Relaxed structures: Pm-3m ZrIr3(110) on Ima2 Sr2In2O5(100)

3 cells of ZrIr3(110) on 2 of Sr2In2O5(100), with [1-10] along [001]; the film is strained by +4.4% and +2.5% in the plane and −1.3% along its normal. The learned potential PET-MAD placed the film on the substrate, for up to three pairs of terminations. DFT then relaxed up to 6 Å on each side of the interface, with the rest of the substrate held and the rest of the film rigid, and the same atoms of each slab alone.

The interface (24 In, 45 Ir, 60 O, 24 Sr and 15 Zr atoms), relaxed in r2SCAN+rVV10:
168
Lattice="5.8194 0 0 0 12.1175 0 0 0 51.2" pbc="T T F"
O 2.901 3.75 6.889
O 2.901 9.808 6.889
In 2.843 5.621 7.223
In 2.843 11.68 7.223
O 2.644 0.558 8.907
O 2.644 6.617 8.907
O 5.486 2.569 9.099
O 5.486 8.628 9.099
Sr 3.045 2.961 9.283
Sr 3.045 9.02 9.283
Sr 0.003 0.275 9.579
Sr 0.003 6.334 9.579
O 1.442 4.578 10.909
O 4.338 4.659 10.922
O 1.442 10.637 10.909
O 4.338 10.718 10.922
In 5.775 3.071 11.111
In 5.775 9.13 11.111
In 2.863 0.038 11.254
In 2.863 6.096 11.254
O 1.397 1.531 11.459
O 4.327 1.492 11.54
O 1.397 7.59 11.459
O 4.327 7.551 11.54
Sr 2.935 3.174 12.875
Sr 0.026 5.915 12.875
Sr 2.935 9.232 12.875
Sr 0.026 11.973 12.875
O 5.522 3.508 13.369
O 2.612 5.58 13.369
O 5.522 9.567 13.369
O 2.612 11.639 13.369
In 3.099 0.377 15.141
O 5.189 0.711 15.141
O 2.279 2.318 15.141
In 0.189 2.652 15.141
In 3.099 6.436 15.141
O 5.189 6.77 15.141
O 2.279 8.377 15.141
In 0.189 8.711 15.141
O 5.522 3.508 16.912
O 2.612 5.58 16.912
O 5.522 9.567 16.912
O 2.612 11.639 16.912
Sr 2.935 3.174 17.406
Sr 0.026 5.915 17.406
Sr 2.935 9.232 17.406
Sr 0.026 11.973 17.406
O 4.338 1.479 18.837
O 1.429 1.55 18.837
O 4.338 7.538 18.837
O 1.429 7.609 18.837
In 2.86 0 19.104
In 5.77 3.029 19.104
In 2.86 6.059 19.104
In 5.77 9.088 19.104
O 1.429 4.509 19.371
O 4.338 4.579 19.371
O 1.429 10.568 19.371
O 4.338 10.638 19.371
Sr 0.026 0.144 20.802
Sr 2.935 2.885 20.802
Sr 0.026 6.203 20.802
Sr 2.935 8.944 20.802
O 2.612 0.479 21.296
O 5.522 2.551 21.296
O 2.612 6.537 21.296
O 5.522 8.61 21.296
In 0.189 3.407 23.067
O 2.279 3.741 23.067
O 5.189 5.347 23.067
In 3.099 5.682 23.067
In 0.189 9.465 23.067
O 2.279 9.8 23.067
O 5.189 11.406 23.067
In 3.099 11.74 23.067
O 2.612 0.479 24.838
O 5.522 2.551 24.838
O 2.612 6.537 24.838
O 5.522 8.61 24.838
Sr 0.003 0.16 25.29
Sr 2.91 2.894 25.325
Sr 0.048 6.19 25.305
Sr 2.89 8.943 25.394
O 1.336 10.595 26.729
O 1.382 4.54 26.758
O 4.338 4.587 26.793
In 5.747 3.044 26.949
In 5.751 9.072 26.937
O 4.305 10.607 26.876
In 2.816 12.111 27.004
In 2.865 6.076 27.091
O 4.302 1.521 27.227
O 1.406 1.606 27.205
O 1.415 7.637 27.302
O 4.329 7.604 27.451
Sr 5.766 12.074 28.615
Sr 2.902 3.065 28.722
Sr 0.051 5.872 28.731
O 2.655 5.406 29.131
Sr 2.968 9.27 29.068
O 2.516 11.772 29.097
O 5.46 3.325 29.634
O 5.214 10.099 29.998
O 0.784 7.132 30.668
O 5.567 0.65 30.938
In 2.58 0.559 30.955
In 2.651 5.356 31.201
Zr 5.493 2.639 31.469
Zr 5.366 10.82 31.772
Ir 2.496 7.857 31.998
Ir 2.528 2.842 32.174
Zr 5.421 6.82 32.195
Ir 2.433 10.494 32.361
Ir 0.976 4.649 33.403
Ir 4.085 4.634 33.432
Ir 1.02 0.707 33.465
Ir 3.965 0.712 33.467
Ir 4.106 8.836 33.605
Ir 0.833 8.861 33.634
Zr 2.5 6.694 34.733
Ir 5.402 2.707 34.764
Ir 5.395 10.9 34.825
Zr 2.486 2.688 34.87
Ir 5.411 6.718 34.859
Zr 2.509 10.919 34.918
Ir 1.035 0.742 36.2
Ir 3.951 0.744 36.203
Ir 1.066 4.75 36.185
Ir 3.914 4.754 36.187
Ir 1.077 8.771 36.229
Ir 3.911 8.777 36.228
Ir 2.492 2.737 37.571
Zr 5.403 2.736 37.571
Ir 2.492 6.776 37.571
Zr 5.403 6.775 37.571
Ir 2.492 10.815 37.571
Zr 5.403 10.814 37.571
Ir 1.04 0.716 38.947
Ir 3.948 0.717 38.946
Ir 1.04 4.755 38.947
Ir 3.948 4.756 38.946
Ir 1.04 8.794 38.947
Ir 3.948 8.795 38.946
Zr 2.491 2.737 40.329
Ir 5.404 2.736 40.323
Zr 2.491 6.776 40.329
Ir 5.404 6.776 40.323
Zr 2.491 10.816 40.329
Ir 5.404 10.815 40.323
Ir 0.996 0.718 41.687
Ir 3.993 0.715 41.686
Ir 0.996 4.757 41.687
Ir 3.993 4.754 41.686
Ir 0.996 8.796 41.687
Ir 3.993 8.793 41.686
Ir 2.494 2.737 43.099
Zr 5.401 2.738 43.13
Ir 2.494 6.777 43.099
Zr 5.401 6.778 43.13
Ir 2.494 10.816 43.099
Zr 5.401 10.817 43.13
Ir 1.122 0.714 44.277
Ir 3.875 0.718 44.278
Ir 1.122 4.753 44.277
Ir 3.875 4.757 44.278
Ir 1.122 8.792 44.277
Ir 3.875 8.796 44.278

The strained slab of Pm-3m ZrIr3(110) alone (45 Ir and 15 Zr atoms), relaxed in r2SCAN+rVV10:
60
Lattice="5.8194 0 0 0 12.1175 0 0 0 25.6" pbc="T T F"
Ir 2.389 2.636 6.84
Zr 5.298 2.636 6.776
Ir 2.388 6.675 6.84
Zr 5.296 6.676 6.776
Ir 2.389 10.714 6.84
Zr 5.298 10.715 6.776
Ir 0.933 0.616 7.956
Ir 3.843 0.616 7.956
Ir 0.933 4.656 7.957
Ir 3.843 4.655 7.956
Ir 0.933 8.694 7.956
Ir 3.843 8.695 7.956
Zr 2.387 2.636 9.438
Ir 5.297 2.636 9.365
Zr 2.388 6.676 9.438
Ir 5.298 6.675 9.365
Zr 2.387 10.715 9.438
Ir 5.297 10.714 9.365
Ir 0.921 0.617 10.763
Ir 3.853 0.617 10.763
Ir 0.921 4.656 10.763
Ir 3.853 4.656 10.763
Ir 0.921 8.695 10.763
Ir 3.853 8.695 10.763
Ir 2.387 2.637 12.137
Zr 5.297 2.636 12.137
Ir 2.387 6.676 12.137
Zr 5.297 6.676 12.137
Ir 2.387 10.716 12.137
Zr 5.297 10.715 12.137
Ir 0.934 0.616 13.513
Ir 3.843 0.617 13.512
Ir 0.934 4.655 13.513
Ir 3.843 4.657 13.512
Ir 0.934 8.695 13.513
Ir 3.843 8.696 13.512
Zr 2.385 2.638 14.894
Ir 5.299 2.637 14.889
Zr 2.385 6.677 14.894
Ir 5.299 6.676 14.889
Zr 2.385 10.716 14.894
Ir 5.299 10.715 14.889
Ir 0.89 0.618 16.253
Ir 3.887 0.616 16.252
Ir 0.89 4.657 16.253
Ir 3.887 4.655 16.252
Ir 0.89 8.697 16.253
Ir 3.887 8.694 16.252
Ir 2.388 2.638 17.665
Zr 5.296 2.639 17.695
Ir 2.388 6.677 17.665
Zr 5.296 6.678 17.695
Ir 2.388 10.716 17.665
Zr 5.296 10.717 17.695
Ir 1.016 0.614 18.843
Ir 3.769 0.618 18.844
Ir 1.016 4.653 18.843
Ir 3.769 4.657 18.844
Ir 1.016 8.693 18.843
Ir 3.769 8.696 18.844

The interface (24 In, 45 Ir, 60 O, 24 Sr and 15 Zr atoms), relaxed in r2SCAN+rVV10:
168
Lattice="5.8194 0 0 0 12.1175 0 0 0 51.2" pbc="T T F"
O 2.901 3.75 6.802
O 2.901 9.808 6.802
In 2.843 5.621 7.137
In 2.843 11.68 7.137
O 2.644 0.558 8.82
O 2.644 6.617 8.82
O 5.486 2.569 9.013
O 5.486 8.628 9.013
Sr 3.045 2.961 9.196
Sr 3.045 9.02 9.196
Sr 0.003 0.275 9.492
Sr 0.003 6.334 9.492
O 1.442 4.578 10.823
O 4.338 4.659 10.835
O 1.442 10.637 10.823
O 4.338 10.718 10.835
In 5.775 3.071 11.024
In 5.775 9.13 11.024
In 2.863 0.038 11.167
In 2.863 6.096 11.167
O 1.397 1.531 11.372
O 1.397 7.59 11.372
O 4.327 1.492 11.453
O 4.327 7.551 11.453
Sr 2.935 3.174 12.789
Sr 0.026 5.915 12.789
Sr 2.935 9.232 12.789
Sr 0.026 11.973 12.789
O 5.522 3.508 13.283
O 2.612 5.58 13.283
O 5.522 9.567 13.283
O 2.612 11.639 13.283
In 3.099 0.377 15.054
O 5.189 0.711 15.054
O 2.279 2.318 15.054
In 0.189 2.652 15.054
In 3.099 6.436 15.054
O 5.189 6.77 15.054
O 2.279 8.377 15.054
In 0.189 8.711 15.054
O 5.522 3.508 16.825
O 2.612 5.58 16.825
O 5.522 9.567 16.825
O 2.612 11.639 16.825
Sr 2.935 3.174 17.319
Sr 0.026 5.915 17.319
Sr 2.935 9.232 17.319
Sr 0.026 11.973 17.319
O 4.338 1.479 18.75
O 1.429 1.55 18.75
O 4.338 7.538 18.75
O 1.429 7.609 18.75
In 2.86 0 19.017
In 5.77 3.029 19.017
In 2.86 6.059 19.017
In 5.77 9.088 19.017
O 1.429 4.509 19.284
O 4.338 4.579 19.284
O 1.429 10.568 19.284
O 4.338 10.638 19.284
Sr 0.026 0.144 20.715
Sr 2.935 2.885 20.715
Sr 0.026 6.203 20.715
Sr 2.935 8.944 20.715
O 2.612 0.479 21.209
O 5.522 2.551 21.209
O 2.612 6.537 21.209
O 5.522 8.61 21.209
In 0.189 3.407 22.98
O 2.279 3.741 22.98
O 5.189 5.347 22.98
In 3.099 5.682 22.98
In 0.189 9.465 22.98
O 2.279 9.8 22.98
O 5.189 11.406 22.98
In 3.099 11.74 22.98
O 2.612 0.479 24.752
O 5.522 2.551 24.752
O 2.612 6.537 24.752
O 5.522 8.61 24.752
Sr 2.977 8.89 25.154
Sr 0.022 0.181 25.289
Sr 2.915 2.891 25.286
Sr 0.069 6.162 25.257
O 1.576 10.419 26.495
O 4.384 4.671 26.626
O 1.464 4.515 26.732
In 5.804 9.106 26.804
In 2.89 6.09 26.94
In 2.815 12.105 26.927
In 5.747 3.064 26.955
O 4.494 10.739 27.013
O 1.317 1.481 27.12
O 4.183 1.562 27.202
O 1.365 7.573 27.211
O 4.329 7.662 27.275
Sr 2.856 9.237 28.526
Sr 0.076 5.761 28.749
Sr 2.982 3.189 28.814
Sr 5.743 0.421 28.893
O 2.237 11.651 29.006
O 5.543 3.302 29.074
O 2.763 5.642 29.064
O 4.461 10.041 30.382
O 1.621 8.313 30.473
In 2.976 6.673 30.819
In 2.989 11.568 30.866
O 0.11 0.319 31.457
Ir 1.681 9.248 32.17
Ir 4.403 9.259 32.169
Ir 1.648 1.341 32.319
Ir 4.34 1.316 32.305
Ir 1.402 5.146 32.346
Ir 4.686 5.243 32.277
Zr 0.104 11.275 33.363
Ir 3.041 3.314 33.476
Zr 0.128 7.328 33.5
Ir 3.083 7.319 33.524
Ir 2.982 11.255 33.54
Zr 0.098 3.22 33.697
Ir 1.562 1.16 34.937
Ir 4.498 1.181 34.946
Ir 1.575 5.294 34.945
Ir 4.48 5.317 34.923
Ir 1.533 9.331 34.889
Ir 4.536 9.306 34.891
Ir 0.108 11.318 36.242
Ir 0.125 3.247 36.326
Zr 3.033 3.252 36.268
Ir 0.133 7.298 36.271
Zr 3.028 7.301 36.296
Zr 3.031 11.304 36.312
Ir 1.576 1.227 37.653
Ir 4.487 1.226 37.654
Ir 1.576 5.266 37.653
Ir 4.487 5.265 37.654
Ir 1.576 9.306 37.653
Ir 4.487 9.305 37.654
Zr 0.121 3.246 39.029
Ir 3.03 3.247 39.029
Zr 0.121 7.285 39.029
Ir 3.03 7.286 39.029
Zr 0.121 11.325 39.029
Ir 3.03 11.325 39.029
Ir 1.568 1.226 40.419
Ir 4.497 1.224 40.42
Ir 1.568 5.265 40.419
Ir 4.497 5.264 40.42
Ir 1.568 9.304 40.419
Ir 4.497 9.303 40.42
Zr 3.029 3.247 41.744
Zr 3.029 7.286 41.744
Zr 3.029 11.325 41.744
Ir 0.125 3.246 41.799
Ir 0.125 7.285 41.799
Ir 0.125 11.325 41.799
Ir 1.567 1.224 43.225
Ir 4.5 1.224 43.22
Ir 1.567 5.263 43.225
Ir 4.5 5.263 43.22
Ir 1.567 9.302 43.225
Ir 4.5 9.302 43.22
Ir 3.034 3.244 44.348
Ir 3.034 7.284 44.348
Ir 3.034 11.323 44.348
Zr 0.122 3.248 44.409
Zr 0.122 7.287 44.409
Zr 0.122 11.326 44.409

The strained slab of Pm-3m ZrIr3(110) alone (45 Ir and 15 Zr atoms), relaxed in r2SCAN+rVV10:
60
Lattice="5.8194 0 0 0 12.1175 0 0 0 25.6" pbc="T T F"
Ir 1.599 1.218 6.767
Ir 4.446 1.219 6.767
Ir 1.599 5.258 6.767
Ir 4.447 5.258 6.766
Ir 1.599 9.297 6.767
Ir 4.447 9.297 6.767
Zr 0.112 3.238 7.947
Zr 0.113 7.277 7.947
Zr 0.113 11.316 7.947
Ir 3.022 3.238 7.952
Ir 3.022 7.278 7.952
Ir 3.022 11.317 7.951
Ir 1.537 1.219 9.357
Ir 4.507 1.218 9.357
Ir 1.537 5.258 9.357
Ir 4.507 5.258 9.357
Ir 1.537 9.297 9.357
Ir 4.507 9.297 9.357
Ir 0.113 3.238 10.718
Zr 3.022 3.238 10.726
Ir 0.112 7.277 10.718
Zr 3.022 7.277 10.725
Ir 0.112 11.316 10.718
Zr 3.022 11.316 10.726
Ir 1.567 1.219 12.087
Ir 4.478 1.218 12.088
Ir 1.567 5.258 12.087
Ir 4.478 5.257 12.088
Ir 1.567 9.297 12.087
Ir 4.478 9.296 12.088
Zr 0.112 3.238 13.463
Ir 3.021 3.239 13.463
Zr 0.112 7.277 13.463
Ir 3.021 7.278 13.463
Zr 0.112 11.316 13.463
Ir 3.021 11.317 13.463
Ir 1.559 1.217 14.853
Ir 4.487 1.216 14.854
Ir 1.559 5.257 14.853
Ir 4.487 5.255 14.854
Ir 1.559 9.296 14.853
Ir 4.487 9.295 14.854
Ir 0.116 3.238 16.233
Zr 3.02 3.239 16.179
Ir 0.116 7.277 16.233
Zr 3.02 7.278 16.179
Ir 0.116 11.316 16.233
Zr 3.02 11.317 16.179
Ir 1.558 1.216 17.659
Ir 4.491 1.216 17.654
Ir 1.558 5.255 17.659
Ir 4.491 5.255 17.654
Ir 1.558 9.294 17.659
Ir 4.491 9.294 17.654
Zr 0.113 3.24 18.843
Ir 3.025 3.236 18.782
Zr 0.113 7.279 18.843
Ir 3.025 7.275 18.782
Zr 0.113 11.318 18.843
Ir 3.025 11.315 18.782
